Relaxed structures from a DFT study of an O vacancy in amorphous In-Ga-Zn oxide (In:Ga:Zn = 1:1:4)

They can include metastable forms and reference structures, such as a clean host or a free molecule. Learned potentials proposed many of the starting structures, and made any amorphous part.

A periodic cell (Ga12In12O83Zn48, charge +2), relaxed in r2SCAN:
155
Lattice="12.5209 0 0 0 12.5209 0 0 0 12.5209" pbc="T T T"
O 5.954 4.485 0.218
Zn 11.97 8.071 0.153
Zn 7.708 10.676 0.253
O 3.09 3.623 0.389
Ga 7.338 7.723 0.392
O 8.658 9.01 0.443
Zn 11.136 2.37 0.505
In 1.324 0.297 0.594
O 5.316 0.917 0.567
In 2.462 9.614 0.613
Ga 3.777 1.907 0.704
In 9.812 5.428 0.671
O 5.716 8.51 0.69
O 0.547 2.267 0.86
O 8.493 3.857 1.024
O 0.854 5.603 1.281
O 8.108 6.529 1.598
O 2.031 11.275 1.777
O 11.054 11.262 1.837
O 12.263 8.338 1.989
O 7.542 11.305 2.05
In 9.367 12.503 2.032
Zn 6.342 0.367 2.08
O 2.997 8.322 2.143
O 2.874 1.391 2.236
O 10.408 1.828 2.159
In 6.639 4.892 2.16
Zn 1.468 7.248 2.192
O 10.58 5.531 2.627
Zn 8.839 2.918 2.74
Ga 12.353 5.233 2.728
In 5.007 8.417 2.708
Zn 1.296 2.266 2.798
Ga 11.424 9.758 2.778
O 7.891 1.227 2.981
Zn 8.791 7.671 3.002
O 5.356 6.354 3.143
Zn 3.213 12.119 3.113
O 5.169 3.555 3.265
O 7.013 8.5 3.505
O 5.044 0.242 3.612
O 0.345 0.71 3.609
O 0.169 3.603 3.627
O 9.802 9.263 3.626
Zn 7.933 10.185 3.571
O 8.056 4.425 3.746
Zn 11.362 1.819 3.942
O 0.647 6.388 4.007
Ga 5.005 2.006 4.21
Zn 4.352 5.084 4.22
O 0.009 10.017 4.237
O 4.655 9.819 4.337
Zn 9.698 5.344 4.377
Ga 0.648 11.716 4.588
Zn 6.684 7.149 4.838
Zn 0.442 8.176 4.835
Zn 8.267 0.922 4.912
Zn 5.697 11.35 4.925
O 9.854 2.13 5.012
O 8.914 7.068 5.017
O 7.664 11.403 5.016
O 2.488 11.611 4.957
Zn 7.027 4.012 5.34
O 3.553 2.012 5.403
O 6.491 2.152 5.378
In 0.521 4.687 5.427
O 2.805 4.845 5.413
Zn 10.129 8.736 5.488
Zn 3.227 9.765 5.608
O 5.757 5.51 5.664
O 10.96 4.891 5.866
O 1.951 8.375 6.067
O 12.37 12.172 6.177
Zn 3.296 0.284 6.309
O 11.654 7.962 6.344
Ga 2.821 3.275 6.447
Zn 9.871 3.318 6.516
Zn 2.57 6.56 6.488
O 5.218 12.469 6.626
O 0.957 2.992 6.742
O 8.23 4.455 6.793
Zn 8.377 6.37 6.793
Zn 8.198 11.12 6.873
O 8.182 0.605 6.95
Ga 6.45 1.28 7.022
O 6.837 7.612 6.973
O 10.021 10.22 7.14
Zn 0.437 1.2 7.251
O 0.927 5.742 7.296
Ga 5.589 6.278 7.339
In 11.318 6.227 7.536
Ga 11.527 11.284 7.547
O 3.602 10.291 7.628
O 3.958 6.901 7.691
Zn 0.769 8.409 7.735
O 2.22 0.516 8.006
O 6.839 10.609 8.149
O 3.155 3.483 8.248
Zn 2.001 11.123 8.233
Zn 9.57 0.911 8.276
O 9.424 6.821 8.327
Zn 5.079 11.411 8.329
O 6.309 2.467 8.406
O 9.67 2.802 8.394
O 0.307 10.308 8.446
O 11.531 0.435 8.468
Zn 7.827 3.78 8.601
Zn 6.96 8.711 8.578
Zn 10.149 8.749 8.566
Zn 3.762 8.594 8.656
In 1.13 4.217 8.846
O 6.165 5.349 8.843
Zn 4.92 3.894 8.897
O 11.599 4.833 9.121
O 11.811 7.783 9.135
O 1.985 8.321 9.352
O 4.684 0.237 9.729
O 5.388 8.459 9.735
O 8.625 9.087 9.714
O 9.026 12.239 9.664
In 2.961 1.584 9.823
Zn 7.721 10.895 9.897
Zn 8.616 6.373 10.006
O 1.003 2.454 10.06
Zn 6.007 1.554 10.242
In 10.417 3.555 10.225
Zn 12.23 0.888 10.269
Zn 0.408 9.21 10.281
O 8.541 4.463 10.382
Zn 5.655 6.614 10.394
Zn 11.92 6.291 10.491
O 4.553 3 10.601
O 1.185 5.395 10.692
Zn 2.354 7.019 10.802
O 3.981 6.01 11.066
Ga 8.999 0.739 11.156
O 10.603 1.709 11.201
O 7.584 1.86 11.184
O 7.338 6.887 11.287
Zn 9.616 8.696 11.339
O 11.366 9.537 11.448
O 6.47 10.985 11.366
Zn 5.283 9.362 11.466
O 0.116 12.123 11.615
O 3.69 10.401 11.731
Zn 4.666 12.081 11.711
O 10.547 6.865 11.792
O 2.921 0.879 11.856
Zn 7.483 3.637 11.905
Ga 4.36 4.425 11.869
O 1.316 8.267 11.997
O 11.288 4.169 12.162
In 1.044 4.066 12.345
Zn 11.11 11.204 12.357
O 9.274 12.043 12.488

A periodic cell (Ga12In12O83Zn48, charge +2), relaxed in HSE06:
155
Lattice="12.5209 0 0 0 12.5209 0 0 0 12.5209" pbc="T T T"
O 5.954 4.466 0.239
Zn 11.979 8.089 0.173
Zn 7.716 10.672 0.26
O 3.093 3.621 0.384
Ga 7.337 7.713 0.38
O 8.65 8.999 0.43
Zn 11.141 2.382 0.493
In 1.332 0.312 0.569
O 5.299 0.909 0.571
In 2.473 9.623 0.614
Ga 3.77 1.904 0.695
In 9.831 5.437 0.683
O 5.725 8.504 0.695
O 0.553 2.278 0.848
O 8.528 3.87 0.999
O 0.866 5.611 1.313
O 8.108 6.524 1.586
O 2.029 11.292 1.741
O 11.024 11.253 1.851
O 12.263 8.348 2.01
O 7.553 11.311 2.049
In 9.363 12.51 2.017
Zn 6.338 0.365 2.083
O 10.406 1.824 2.143
O 3.005 8.342 2.137
O 2.861 1.398 2.221
In 6.628 4.914 2.162
Zn 1.472 7.269 2.209
O 10.588 5.551 2.631
Zn 8.822 2.914 2.702
In 5.01 8.405 2.702
Zn 1.275 2.257 2.795
Ga 12.358 5.254 2.754
Ga 11.416 9.763 2.793
O 7.899 1.221 2.97
Zn 8.782 7.669 2.997
O 5.329 6.35 3.106
Zn 3.193 12.139 3.102
O 5.182 3.558 3.287
O 7.011 8.497 3.499
O 5.036 0.25 3.609
O 0.339 0.71 3.628
O 0.168 3.619 3.632
O 9.8 9.254 3.632
Zn 7.937 10.185 3.566
O 8.054 4.423 3.718
Zn 11.351 1.826 3.926
O 0.649 6.394 4.031
Ga 5.006 2.007 4.22
Zn 4.349 5.091 4.213
O 0 10.025 4.246
Zn 9.692 5.341 4.375
O 4.672 9.784 4.351
Ga 0.65 11.717 4.599
Zn 8.266 0.925 4.908
Zn 6.702 7.194 4.87
Zn 0.433 8.184 4.866
Zn 5.689 11.347 4.916
O 2.492 11.607 4.942
O 9.86 2.112 5.023
O 8.904 7.06 5.019
O 7.658 11.398 5.011
Zn 7.018 4.022 5.31
O 3.562 2.019 5.413
O 6.492 2.154 5.378
In 0.514 4.68 5.436
O 2.798 4.844 5.411
Zn 10.122 8.723 5.49
O 5.768 5.542 5.644
Zn 3.232 9.756 5.611
O 10.961 4.896 5.874
O 1.944 8.374 6.085
O 12.406 12.154 6.2
Zn 3.301 0.284 6.297
Ga 2.808 3.278 6.443
O 11.638 7.952 6.365
Zn 9.87 3.318 6.51
Zn 2.56 6.552 6.493
O 5.222 12.47 6.624
O 0.954 2.985 6.726
O 8.219 4.443 6.774
Zn 8.385 6.352 6.8
Zn 8.194 11.127 6.868
O 8.178 0.605 6.95
Ga 6.452 1.279 7.014
O 6.853 7.607 6.984
O 10.026 10.222 7.142
Zn 0.451 1.194 7.277
O 0.923 5.719 7.304
Ga 5.59 6.285 7.325
In 11.33 6.215 7.548
Ga 11.534 11.274 7.548
O 3.6 10.293 7.631
O 3.966 6.916 7.662
Zn 0.771 8.406 7.754
O 2.239 0.509 8.001
O 3.148 3.497 8.236
O 6.843 10.611 8.153
Zn 1.999 11.124 8.232
Zn 9.568 0.914 8.276
O 9.439 6.801 8.324
Zn 5.08 11.414 8.323
O 6.305 2.463 8.397
O 9.677 2.805 8.392
O 11.52 0.417 8.462
O 0.308 10.303 8.457
Zn 7.832 3.761 8.582
Zn 6.952 8.719 8.586
Zn 10.154 8.735 8.554
Zn 3.754 8.591 8.65
O 6.148 5.354 8.825
Zn 4.916 3.888 8.89
In 1.131 4.204 8.855
O 11.608 4.821 9.128
O 11.813 7.768 9.147
O 1.988 8.306 9.367
O 4.683 0.243 9.731
O 5.379 8.46 9.736
O 8.639 9.069 9.713
O 9.01 12.258 9.671
In 2.967 1.579 9.815
Zn 7.74 10.884 9.895
O 1.008 2.411 9.985
Zn 8.593 6.359 9.99
Zn 6.003 1.572 10.235
In 10.408 3.564 10.221
Zn 12.21 0.889 10.262
Zn 0.406 9.196 10.289
O 8.537 4.454 10.363
Zn 5.641 6.616 10.379
Zn 11.92 6.271 10.502
O 4.546 3.01 10.596
O 1.19 5.367 10.706
Zn 2.349 7.006 10.821
O 3.986 6.01 11.092
Ga 8.99 0.75 11.159
O 10.587 1.73 11.191
O 7.573 1.859 11.198
O 7.328 6.882 11.275
Zn 9.63 8.688 11.344
O 6.486 10.975 11.364
Zn 5.292 9.367 11.471
O 11.372 9.54 11.462
O 0.098 12.149 11.629
O 3.699 10.402 11.744
Zn 4.673 12.078 11.705
O 2.916 0.892 11.841
O 10.568 6.864 11.818
Zn 7.49 3.641 11.908
Ga 4.367 4.423 11.878
O 1.325 8.275 12.016
O 11.299 4.183 12.155
In 1.05 4.097 12.389
Zn 11.112 11.207 12.371
O 9.275 12.056 12.486

A periodic cell (Ga12In12O83Zn48, charge +2), relaxed in r2SCAN:
155
Lattice="12.5209 0 0 0 12.5209 0 0 0 12.5209" pbc="T T T"
O 5.947 4.471 0.215
Zn 11.976 8.058 0.179
Zn 7.7 10.649 0.258
O 3.079 3.594 0.398
Ga 7.347 7.706 0.415
O 8.666 8.994 0.445
Zn 11.118 2.368 0.516
In 1.32 0.267 0.632
O 5.309 0.902 0.582
In 2.451 9.587 0.631
Ga 3.765 1.881 0.726
In 9.804 5.423 0.665
O 5.715 8.484 0.693
O 0.529 2.244 0.872
O 8.505 3.832 0.972
O 0.855 5.556 1.274
O 8.108 6.51 1.622
O 1.988 11.22 1.818
O 11.049 11.237 1.835
O 12.299 8.341 2.019
In 9.354 12.46 2.041
Zn 6.325 0.329 2.093
O 7.526 11.269 2.056
O 2.836 1.321 2.231
O 10.392 1.79 2.161
In 6.617 4.863 2.155
Zn 1.492 7.177 2.177
O 2.995 8.283 2.151
O 10.58 5.443 2.615
Zn 8.8 2.86 2.659
Ga 12.352 5.171 2.716
In 5.001 8.416 2.712
Zn 1.276 2.22 2.811
Ga 11.399 9.734 2.766
O 7.88 1.177 2.988
Zn 8.774 7.65 3.077
Zn 3.205 12.044 3.14
O 5.096 3.522 3.228
O 5.353 6.33 3.167
O 6.971 8.503 3.506
O 5.019 0.23 3.62
O 0.3 0.674 3.625
O 0.164 3.56 3.645
Zn 7.899 10.163 3.597
O 7.996 4.293 3.703
O 9.792 9.265 3.679
Zn 11.332 1.814 3.949
O 0.648 6.345 3.986
Ga 4.977 1.994 4.211
Zn 4.325 5.042 4.222
Zn 9.654 5.221 4.333
O 4.594 9.881 4.286
O 12.353 10.01 4.366
Ga 0.598 11.711 4.641
Zn 6.669 7.008 4.748
Zn 0.447 8.101 4.827
Zn 8.257 0.931 4.925
O 8.708 6.827 4.88
Zn 5.691 11.351 4.931
O 7.661 11.398 5.033
O 2.435 11.59 4.986
O 9.855 2.103 5.06
O 3.531 1.999 5.418
O 6.467 2.133 5.373
Zn 7.03 3.992 5.359
In 0.505 4.669 5.433
O 2.775 4.831 5.417
Zn 10.494 9.264 5.496
Zn 3.22 9.758 5.614
O 5.701 5.429 5.689
O 10.948 4.885 5.855
O 1.945 8.364 6.052
O 12.356 12.187 6.238
Zn 3.273 0.271 6.323
O 11.656 7.992 6.353
Ga 2.817 3.273 6.463
Zn 9.861 3.325 6.535
Zn 2.568 6.548 6.494
O 5.198 12.454 6.635
Zn 8.395 6.413 6.739
O 0.95 3.002 6.773
O 8.224 4.466 6.798
Zn 8.17 11.138 6.895
O 8.155 0.612 6.972
Ga 6.42 1.28 7.024
O 6.821 7.596 6.98
O 10.059 10.306 7.182
Zn 0.439 1.222 7.284
O 0.906 5.756 7.289
Ga 5.591 6.261 7.337
In 11.296 6.234 7.516
O 3.6 10.273 7.633
O 3.953 6.879 7.697
Zn 0.764 8.404 7.738
Ga 11.553 11.353 7.668
O 2.214 0.516 8.037
O 6.834 10.598 8.168
Zn 9.544 0.922 8.299
O 3.141 3.491 8.262
O 9.409 6.829 8.304
Zn 2.022 11.118 8.272
Zn 5.075 11.397 8.34
O 6.282 2.469 8.404
O 9.648 2.804 8.407
O 11.539 0.501 8.532
O 0.321 10.319 8.5
Zn 7.806 3.789 8.593
Zn 6.947 8.692 8.573
Zn 10.142 8.743 8.561
Zn 3.761 8.57 8.66
In 1.119 4.231 8.849
Zn 4.904 3.901 8.91
O 6.159 5.346 8.86
O 11.583 4.835 9.11
O 11.8 7.782 9.133
O 1.98 8.308 9.353
O 4.673 0.22 9.739
O 5.38 8.45 9.747
O 8.626 9.073 9.714
O 9.046 12.211 9.671
In 2.956 1.581 9.851
Zn 7.724 10.877 9.913
Zn 8.56 6.373 9.96
O 1.014 2.492 10.126
Zn 5.997 1.541 10.23
In 10.4 3.56 10.228
Zn 12.244 0.929 10.334
Zn 0.406 9.192 10.297
O 8.527 4.47 10.372
Zn 5.648 6.607 10.416
Zn 11.906 6.286 10.488
O 4.545 2.985 10.607
O 1.173 5.396 10.69
Zn 2.351 7.003 10.805
O 3.973 5.99 11.077
Ga 8.993 0.724 11.16
O 10.581 1.712 11.215
O 7.578 1.846 11.163
O 7.339 6.881 11.297
Zn 9.62 8.669 11.339
O 6.465 10.973 11.372
Zn 5.279 9.346 11.479
O 11.369 9.521 11.465
O 0.112 12.121 11.639
Zn 4.662 12.067 11.722
O 10.569 6.865 11.819
O 3.688 10.386 11.764
O 2.911 0.852 11.873
Zn 7.468 3.631 11.876
Ga 4.345 4.403 11.88
O 1.315 8.244 12.008
O 11.287 4.16 12.152
In 1.034 4.02 12.313
Zn 11.099 11.196 12.349
O 9.263 12.026 12.492

A periodic cell (Ga12In12O83Zn48, charge +2), relaxed in HSE06:
155
Lattice="12.5209 0 0 0 12.5209 0 0 0 12.5209" pbc="T T T"
O 5.95 4.45 0.24
Zn 11.982 8.078 0.197
Zn 7.708 10.643 0.266
O 3.084 3.592 0.391
Ga 7.348 7.692 0.401
O 8.658 8.98 0.43
Zn 11.121 2.383 0.505
In 1.331 0.282 0.607
O 5.293 0.891 0.588
In 2.465 9.593 0.63
Ga 3.76 1.878 0.718
In 9.824 5.431 0.674
O 5.724 8.473 0.695
O 0.535 2.254 0.861
O 8.556 3.835 0.937
O 0.872 5.561 1.306
O 8.105 6.501 1.611
O 1.992 11.236 1.779
O 11.019 11.227 1.85
O 12.296 8.351 2.04
In 9.35 12.468 2.024
Zn 6.321 0.324 2.097
O 10.393 1.784 2.146
O 3.007 8.296 2.14
O 7.539 11.274 2.057
O 2.822 1.329 2.216
In 6.603 4.883 2.162
Zn 1.493 7.2 2.194
Zn 8.784 2.855 2.616
O 10.591 5.452 2.615
Ga 12.36 5.187 2.739
In 5.006 8.413 2.703
Zn 1.254 2.21 2.809
Ga 11.387 9.736 2.783
O 7.888 1.172 2.974
Zn 8.758 7.645 3.078
Zn 3.182 12.068 3.129
O 5.099 3.524 3.243
O 5.344 6.337 3.162
O 6.968 8.506 3.498
O 5.008 0.238 3.617
O 0.293 0.673 3.647
Zn 7.907 10.162 3.595
O 0.164 3.573 3.652
O 7.989 4.286 3.671
O 9.791 9.255 3.692
Zn 11.321 1.823 3.933
O 0.647 6.349 4.008
Ga 4.975 1.997 4.218
Zn 4.322 5.042 4.223
Zn 9.649 5.216 4.322
O 4.609 9.847 4.301
O 12.336 10.02 4.381
Ga 0.598 11.714 4.657
Zn 6.66 7.027 4.754
Zn 8.256 0.936 4.918
O 8.687 6.803 4.867
Zn 0.434 8.099 4.86
Zn 5.682 11.349 4.922
O 7.653 11.398 5.028
O 2.436 11.587 4.972
O 9.86 2.09 5.07
Zn 7.025 3.997 5.333
O 3.538 2.007 5.429
O 6.466 2.134 5.37
In 0.497 4.662 5.443
O 2.762 4.829 5.415
Zn 10.51 9.287 5.504
Zn 3.223 9.75 5.616
O 5.701 5.436 5.681
O 10.951 4.892 5.861
O 1.937 8.362 6.066
Zn 3.277 0.272 6.313
O 12.393 12.172 6.267
O 11.64 7.989 6.376
Ga 2.804 3.278 6.46
Zn 9.863 3.326 6.531
Zn 2.557 6.54 6.502
O 5.2 12.457 6.635
Zn 8.398 6.397 6.73
O 0.947 2.997 6.763
O 8.217 4.452 6.78
Zn 8.161 11.149 6.889
O 8.151 0.615 6.971
Ga 6.421 1.28 7.014
O 6.83 7.588 6.98
O 10.067 10.316 7.185
Zn 0.453 1.22 7.315
O 0.901 5.736 7.297
Ga 5.592 6.265 7.325
In 11.307 6.223 7.528
O 3.597 10.276 7.638
O 3.962 6.896 7.669
Ga 11.563 11.347 7.678
Zn 0.763 8.402 7.758
O 2.233 0.512 8.036
O 6.837 10.598 8.17
Zn 9.54 0.925 8.3
O 3.135 3.508 8.251
O 9.42 6.81 8.29
Zn 2.021 11.122 8.276
Zn 5.075 11.401 8.336
O 6.28 2.465 8.394
O 9.66 2.806 8.406
O 11.53 0.488 8.531
Zn 10.144 8.725 8.542
O 0.325 10.316 8.515
Zn 7.812 3.771 8.573
Zn 6.936 8.697 8.567
Zn 3.753 8.567 8.655
O 6.143 5.351 8.846
Zn 4.902 3.896 8.902
In 1.12 4.221 8.858
O 11.591 4.826 9.118
O 11.799 7.768 9.146
O 1.982 8.291 9.368
O 4.673 0.227 9.743
O 5.374 8.451 9.744
O 8.639 9.054 9.706
O 9.024 12.232 9.677
In 2.964 1.58 9.846
Zn 8.54 6.358 9.937
Zn 7.742 10.861 9.909
O 1.022 2.456 10.058
Zn 5.995 1.559 10.223
In 10.394 3.569 10.225
Zn 12.227 0.936 10.331
Zn 0.404 9.178 10.306
O 8.525 4.461 10.35
Zn 5.636 6.611 10.4
Zn 11.907 6.268 10.5
O 4.54 2.997 10.603
O 1.181 5.37 10.703
Zn 2.347 6.992 10.825
O 3.981 5.993 11.107
Ga 8.982 0.735 11.164
O 10.566 1.732 11.206
O 7.565 1.846 11.179
O 7.334 6.874 11.284
Zn 9.632 8.662 11.34
O 6.482 10.962 11.372
Zn 5.29 9.351 11.482
O 11.373 9.525 11.478
O 0.095 12.148 11.654
Zn 4.67 12.063 11.717
O 10.59 6.864 11.844
O 3.697 10.384 11.773
O 2.908 0.864 11.86
Zn 7.479 3.638 11.877
Ga 4.355 4.403 11.889
O 1.322 8.252 12.026
O 11.304 4.173 12.141
In 1.041 4.049 12.354
Zn 11.102 11.199 12.364
O 9.265 12.038 12.489

A periodic cell (Ga12In12O83Zn48, charge +2), relaxed in r2SCAN:
155
Lattice="12.5209 0 0 0 12.5209 0 0 0 12.5209" pbc="T T T"
O 9.234 12.002 0.003
O 5.969 4.541 0.125
Ga 7.237 7.592 0.235
Zn 11.971 8.04 0.188
Zn 7.686 10.629 0.291
Zn 11.225 2.08 0.39
O 3.081 3.546 0.469
O 8.58 8.916 0.502
O 5.061 0.974 0.614
In 9.767 5.266 0.647
Ga 3.373 1.695 0.676
O 5.706 8.48 0.658
O 8.4 3.721 1.011
In 2.112 9.382 0.955
O 0.296 2.815 1.214
O 0.742 5.529 1.394
O 8.129 6.458 1.458
In 0.576 0.118 1.883
O 12.516 8.563 1.933
In 9.282 0.035 2.047
Zn 6.263 0.453 2.019
O 11.149 11.399 2.025
In 6.642 4.76 2.09
O 7.486 11.358 2.056
O 2.482 1.138 2.233
O 10.53 1.709 2.215
O 1.806 10.999 2.204
O 2.959 8.022 2.267
Ga 12.348 4.249 2.366
Zn 8.736 8.055 2.409
Zn 1.392 6.958 2.504
O 10.616 4.839 2.577
In 4.984 8.366 2.655
Zn 8.987 2.987 2.81
Ga 11.471 9.781 2.824
O 7.82 1.337 2.929
O 5.475 6.322 3.093
Zn 3.342 11.711 3.145
O 5.082 3.6 3.215
O 7.022 8.512 3.392
O 9.797 9.243 3.492
O 4.968 0.316 3.564
Zn 7.83 10.214 3.604
Zn 1.812 2.008 3.811
O 8.009 4.536 3.764
O 0.345 3.305 3.903
O 0.315 0.495 4.075
Zn 11.377 1.809 4.067
O 0.509 6.426 4.122
O 4.529 10.004 4.108
Ga 4.995 2.068 4.156
Zn 4.411 5.161 4.25
Zn 9.769 5.462 4.251
O 12.344 9.96 4.422
Zn 6.959 6.881 4.481
Zn 8.163 0.98 4.866
O 9.737 2.224 4.895
Zn 0.383 8.139 4.922
Zn 5.63 11.446 4.886
Ga 0.741 11.423 5.02
O 7.565 11.474 4.969
O 2.567 11.615 5.016
O 8.925 7.046 5.067
O 3.316 2.103 5.17
O 6.396 2.242 5.374
Zn 7.07 4.077 5.415
In 0.504 4.794 5.389
O 2.842 4.923 5.421
Zn 10.029 8.721 5.434
O 5.83 5.633 5.668
Zn 3.292 9.783 5.658
O 10.938 4.899 5.819
O 1.969 8.423 6.031
Zn 3.294 0.365 6.271
Zn 9.839 3.368 6.438
Ga 2.792 3.357 6.455
Zn 2.55 6.63 6.529
O 11.579 7.979 6.456
O 5.173 -0.001 6.609
O 0.945 3.105 6.788
O 0.58 10.933 6.825
Zn 8.051 11.137 6.835
O 8.109 0.64 6.89
O 8.255 4.549 6.877
Zn 8.39 6.491 6.879
O 9.801 10.202 6.868
Ga 6.401 1.326 7.026
O 6.939 7.728 7.235
O 0.893 5.83 7.31
Ga 5.629 6.438 7.329
In 11.269 6.184 7.473
Zn 0.674 8.742 7.591
O 3.522 10.346 7.626
Ga 11.392 11.036 7.579
O 11.395 0.336 7.689
O 3.974 7.034 7.679
Zn 0.44 1.43 7.825
O 2.323 0.746 7.88
Zn 9.58 0.847 8.161
O 3.229 3.604 8.215
O 6.767 10.671 8.199
O 6.248 2.551 8.311
O 9.733 2.749 8.281
Zn 1.943 11.333 8.271
Zn 5.003 11.43 8.347
O 9.545 6.912 8.459
Zn 9.913 8.897 8.507
Zn 7.854 3.578 8.559
Zn 3.575 8.669 8.674
In 1.129 4.291 8.794
Zn 6.803 8.784 8.832
O 11.716 9.638 8.77
O 6.143 5.529 8.886
Zn 5.059 3.949 8.974
O 11.574 4.924 9.133
O 1.716 8.361 9.245
O 9.125 12.23 9.63
In 3.151 1.76 9.65
O 0.892 2.3 9.675
Zn 8.304 6.142 9.792
O 8.553 9.17 9.831
O 4.429 0.016 9.88
O 5.134 8.642 9.883
Zn 7.729 10.988 9.888
In 10.414 3.46 10.118
O 1.301 11.448 10.102
O 8.468 4.286 10.344
Zn 5.408 6.73 10.394
Zn 0.476 9.612 10.399
O 4.463 3.107 10.594
O 1.187 5.343 10.682
Zn 2.245 7.079 10.752
Zn 0.651 0.7 10.885
Zn 11.796 5.891 10.86
Ga 8.939 0.703 11.146
O 7.213 6.967 11.08
Zn 3.035 11.675 11.123
O 10.437 1.742 11.207
O 3.835 6.044 11.195
Zn 5.748 0.47 11.342
O 7.354 1.565 11.301
Zn 9.63 8.71 11.36
O 6.492 11.073 11.393
Zn 5.147 9.586 11.62
O 11.345 9.624 11.628
O 2.524 1.025 11.658
Zn 7.356 3.394 11.861
Ga 4.316 4.406 11.91
O 10.554 6.92 11.91
O 1.232 8.288 11.908
O 11.261 4.272 11.957
O 3.514 10.308 12.273
In 1.169 4.152 12.396
Zn 11.071 11.282 12.429
O 12.292 0.26 12.513

A periodic cell (Ga12In12O83Zn48, charge +2), relaxed in HSE06:
155
Lattice="12.5209 0 0 0 12.5209 0 0 0 12.5209" pbc="T T T"
O 12.306 0.277 0.017
O 5.975 4.536 0.135
Ga 7.231 7.596 0.223
Zn 11.981 8.063 0.2
Zn 7.7 10.639 0.293
Zn 11.242 2.126 0.37
O 3.13 3.533 0.483
O 8.571 8.915 0.49
O 5.061 0.955 0.618
Ga 3.378 1.676 0.674
In 9.749 5.287 0.67
O 5.71 8.484 0.664
In 2.153 9.374 0.939
O 8.386 3.747 1.028
O 0.301 2.887 1.181
O 0.769 5.559 1.404
O 8.115 6.471 1.451
In 0.59 0.076 1.888
In 9.299 0.054 2.025
Zn 6.268 0.445 2.028
O 12.502 8.564 1.955
O 11.147 11.401 2.035
In 6.635 4.771 2.092
O 7.519 11.367 2.055
O 2.454 1.139 2.212
O 10.527 1.731 2.191
O 1.829 10.981 2.18
O 2.974 8.034 2.265
Ga 12.347 4.286 2.353
Zn 8.716 8.078 2.395
Zn 1.382 6.995 2.525
O 10.63 4.892 2.575
In 4.992 8.361 2.652
Zn 8.967 2.98 2.802
Ga 11.463 9.783 2.836
O 7.838 1.321 2.926
O 5.475 6.327 3.091
O 5.093 3.602 3.23
Zn 3.351 11.659 3.167
O 7.013 8.527 3.394
O 9.791 9.244 3.497
O 4.96 0.32 3.562
Zn 7.845 10.225 3.6
Zn 1.804 2.013 3.79
O 8.007 4.535 3.754
O 0.343 3.324 3.882
Zn 11.382 1.825 4.031
O 0.311 0.487 4.06
O 4.522 10.001 4.111
Ga 4.987 2.067 4.162
O 0.531 6.433 4.151
Zn 4.413 5.16 4.252
Zn 9.762 5.457 4.258
O 12.338 9.964 4.429
Zn 6.957 6.894 4.479
Zn 8.173 0.973 4.867
O 9.75 2.21 4.894
Zn 5.626 11.45 4.887
Zn 0.371 8.143 4.955
Ga 0.729 11.427 5.025
O 7.556 11.467 4.973
O 2.553 11.607 5.022
O 8.917 7.043 5.069
O 3.305 2.108 5.164
O 6.391 2.237 5.369
Zn 7.06 4.078 5.399
In 0.496 4.79 5.387
O 2.835 4.918 5.423
Zn 10.023 8.71 5.439
O 5.833 5.642 5.664
Zn 3.28 9.779 5.675
O 10.941 4.897 5.828
O 1.956 8.42 6.055
Zn 3.296 0.368 6.259
Ga 2.768 3.355 6.45
Zn 9.838 3.359 6.434
Zn 2.533 6.618 6.538
O 11.564 7.956 6.481
O 5.171 0.002 6.608
O 0.928 3.099 6.771
O 0.571 10.944 6.824
Zn 8.049 11.136 6.835
O 8.107 0.637 6.889
O 8.248 4.536 6.86
Zn 8.391 6.476 6.878
O 9.803 10.197 6.871
Ga 6.404 1.322 7.013
O 6.947 7.712 7.25
O 0.884 5.798 7.324
Ga 5.625 6.443 7.322
In 11.272 6.156 7.487
O 3.978 7.057 7.642
Zn 0.667 8.727 7.613
O 3.519 10.352 7.635
Ga 11.389 11.029 7.58
O 11.396 0.324 7.692
Zn 0.442 1.424 7.822
O 2.331 0.749 7.871
Zn 9.587 0.849 8.158
O 3.203 3.599 8.206
O 6.769 10.667 8.203
O 6.237 2.543 8.293
O 9.726 2.75 8.282
Zn 1.938 11.345 8.265
Zn 5.005 11.432 8.345
Zn 7.843 3.567 8.538
O 9.553 6.888 8.455
Zn 9.921 8.877 8.493
Zn 3.572 8.668 8.666
In 1.114 4.267 8.806
Zn 6.802 8.784 8.835
O 11.72 9.636 8.769
Zn 5.04 3.933 8.948
O 6.106 5.524 8.874
O 11.573 4.904 9.15
O 1.719 8.347 9.259
In 3.149 1.754 9.645
O 9.116 12.243 9.63
O 0.913 2.285 9.66
Zn 8.291 6.141 9.792
O 8.572 9.157 9.829
O 4.433 0.026 9.876
O 5.129 8.636 9.88
Zn 7.749 10.973 9.882
In 10.374 3.466 10.122
O 1.305 11.45 10.102
O 8.438 4.281 10.32
Zn 5.39 6.726 10.383
Zn 0.483 9.615 10.402
O 4.446 3.109 10.577
O 1.177 5.312 10.703
Zn 2.231 7.065 10.764
Zn 0.661 0.699 10.898
Zn 11.783 5.848 10.896
Ga 8.953 0.709 11.143
O 7.198 6.967 11.074
Zn 3.041 11.681 11.11
O 10.455 1.74 11.185
O 3.828 6.029 11.209
Zn 5.763 0.466 11.345
O 7.371 1.563 11.323
Zn 9.65 8.712 11.367
O 6.511 11.07 11.39
O 2.534 1.03 11.65
Zn 5.16 9.591 11.617
O 11.358 9.641 11.634
Zn 7.368 3.396 11.871
Ga 4.34 4.394 11.902
O 10.569 6.929 11.933
O 1.243 8.291 11.925
O 11.163 4.271 11.969
O 3.52 10.308 12.25
In 1.259 4.198 12.441
Zn 11.084 11.3 12.434
O 9.248 12.012 12.519
